Relaxed structures: P63/mmc Nd(0001) on P4/nmm InBi(001)

12 cells of Nd(0001) on 6 of InBi(001), with [11-20] along [120]; the film is strained by +3.7% and −3.2% in the plane and −0.6% along its normal. The learned potential PET-MAD placed the film on the substrate, for up to three pairs of terminations. DFT then relaxed up to 6 Å on each side of the interface, with the rest of the substrate held and the rest of the film rigid, and the same atoms of each slab alone.

The interface (Bi36In36Nd48), relaxed in r2SCAN+rVV10:
120
Lattice="4.8673 9.7347 0 -9.7347 9.7347 0 0 0 38.4" pbc="T T F"
Bi 0.013 2.441 6.715
Bi -4.854 7.308 6.715
Bi 0.013 7.308 6.715
Bi -4.854 12.176 6.715
Bi 0.013 12.176 6.715
Bi -4.854 17.043 6.715
In 0.003 0.005 8.504
In -2.421 2.437 8.502
In -4.865 4.872 8.504
In 0.003 4.872 8.504
In -7.288 7.305 8.502
In -2.421 7.305 8.502
In 2.447 7.305 8.502
In -4.865 9.74 8.504
In 0.003 9.74 8.504
In -7.288 12.172 8.502
In -2.421 12.172 8.502
In -4.865 14.607 8.504
Bi -2.435 4.871 10.387
Bi 2.433 4.871 10.387
Bi -7.302 9.739 10.387
Bi -2.435 9.739 10.387
Bi 2.433 9.738 10.387
Bi -2.435 14.606 10.387
Bi 0 2.434 11.711
Bi -4.867 7.301 11.711
Bi 0 7.301 11.711
Bi -4.867 12.168 11.711
Bi 0 12.168 11.711
Bi -4.867 17.036 11.711
In 0 0 13.608
In -2.434 2.434 13.608
In -4.867 4.867 13.608
In 0 4.867 13.608
In -7.301 7.301 13.608
In -2.434 7.301 13.608
In 2.434 7.301 13.608
In -4.867 9.735 13.608
In 0 9.735 13.608
In -7.301 12.168 13.608
In -2.434 12.168 13.608
In -4.867 14.602 13.608
Bi -2.434 4.867 15.505
Bi 2.434 4.867 15.505
Bi -7.301 9.735 15.505
Bi -2.434 9.735 15.505
Bi 2.434 9.735 15.505
Bi -2.434 14.602 15.505
Bi 0.082 7.612 16.642
Bi -4.296 12.37 17.126
Bi -4.844 17.392 17.079
Bi -0.691 2.427 17.892
In -4.731 9.362 17.895
In -7.285 11.876 17.876
Bi -0.049 12.503 18.031
Bi -5.331 6.276 18.122
In -2.355 6.756 18.095
In 2.256 6.767 18.423
In -0.002 9.558 18.794
In -5.218 14.651 18.764
In -2.825 17.352 19.285
In 0.669 4.603 19.447
In 4.48 9.56 19.386
In -2.643 12.271 19.621
In -2.739 2.777 20.076
Bi -2.744 9.223 20.405
Bi -6.941 10.263 20.668
In -0.329 14.284 20.659
Bi -1.825 5.716 20.854
Bi 1.957 8.382 20.995
Bi -6.796 13.492 21.325
Bi -3.503 15.147 21.261
Nd -0.232 11.028 21.733
Nd -0.206 2.094 21.769
Nd -5.359 7.594 21.829
Nd -4.323 18.107 22.4
Nd -4.008 11.6 22.534
Nd 0.719 5.491 22.924
Nd -3.14 4.144 23.268
Nd -1.867 8.017 23.256
Nd -1.706 14.036 23.612
Nd -7.186 11.414 23.747
Nd -5.503 14.999 23.791
Nd 2.013 8.74 23.977
Nd -1.637 10.499 25.636
Nd -2.356 16.917 25.662
Nd -1.088 3.843 25.916
Nd -9.35 10.264 25.917
Nd -3.562 6.863 25.992
Nd -5.19 10.086 26.037
Nd 0.172 7.083 26.221
Nd 1.813 10.787 26.248
Nd -3.875 13.388 26.201
Nd -7.513 13.704 26.282
Nd -0.124 13.588 26.475
Nd -5.781 16.969 26.483
Nd -1.147 1.782 29.093
Nd -3.175 5.027 29.093
Nd 0.476 5.027 29.093
Nd -5.203 8.272 29.093
Nd -1.552 8.272 29.093
Nd 2.098 8.272 29.093
Nd -7.231 11.517 29.093
Nd -3.58 11.517 29.093
Nd 0.07 11.517 29.093
Nd -5.608 14.762 29.093
Nd -1.958 14.762 29.093
Nd -3.986 18.007 29.093
Nd 0.585 2.855 31.894
Nd -5.094 6.1 31.894
Nd -1.443 6.1 31.894
Nd 2.207 6.1 31.894
Nd -7.122 9.345 31.894
Nd -3.471 9.345 31.894
Nd 0.179 9.345 31.894
Nd 3.829 9.345 31.894
Nd -5.499 12.59 31.894
Nd -1.849 12.59 31.894
Nd 1.801 12.59 31.894
Nd -3.877 15.835 31.894

The strained slab of P63/mmc Nd(0001) alone (Nd48), relaxed in r2SCAN+rVV10:
48
Lattice="4.8673 9.7347 0 -9.7347 9.7347 0 0 0 22.4" pbc="T T F"
Nd -1.395 1.764 6.99
Nd -3.405 5.014 6.971
Nd 0.217 5.011 6.981
Nd 1.846 8.247 7.003
Nd -5.446 8.272 6.997
Nd -1.79 8.255 6.976
Nd -7.472 11.509 6.965
Nd -3.831 11.532 6.992
Nd -0.165 11.494 6.968
Nd -5.843 14.752 6.963
Nd -2.206 14.775 6.968
Nd -4.223 17.993 6.959
Nd -1.609 3.924 9.791
Nd -3.626 7.173 9.783
Nd 0.014 7.167 9.795
Nd -9.297 10.427 9.775
Nd -5.662 10.425 9.79
Nd -2.001 10.415 9.774
Nd 1.64 10.418 9.791
Nd -7.679 13.666 9.769
Nd -4.03 13.666 9.791
Nd -0.382 13.666 9.763
Nd -6.055 16.904 9.777
Nd -2.415 16.902 9.788
Nd -0.711 2.232 12.813
Nd -2.739 5.477 12.813
Nd 0.912 5.477 12.813
Nd -8.417 8.722 12.813
Nd -4.767 8.722 12.813
Nd -1.116 8.722 12.813
Nd 2.534 8.722 12.813
Nd -6.795 11.967 12.813
Nd -3.144 11.967 12.813
Nd 0.506 11.967 12.813
Nd -5.172 15.211 12.813
Nd -1.522 15.211 12.813
Nd -2.63 3.305 15.615
Nd 1.02 3.305 15.615
Nd -4.658 6.55 15.615
Nd -1.007 6.55 15.615
Nd 2.643 6.55 15.615
Nd -6.686 9.795 15.615
Nd -3.036 9.795 15.615
Nd 0.615 9.795 15.615
Nd 4.265 9.795 15.615
Nd -5.064 13.04 15.615
Nd -1.413 13.04 15.615
Nd -3.441 16.285 15.615
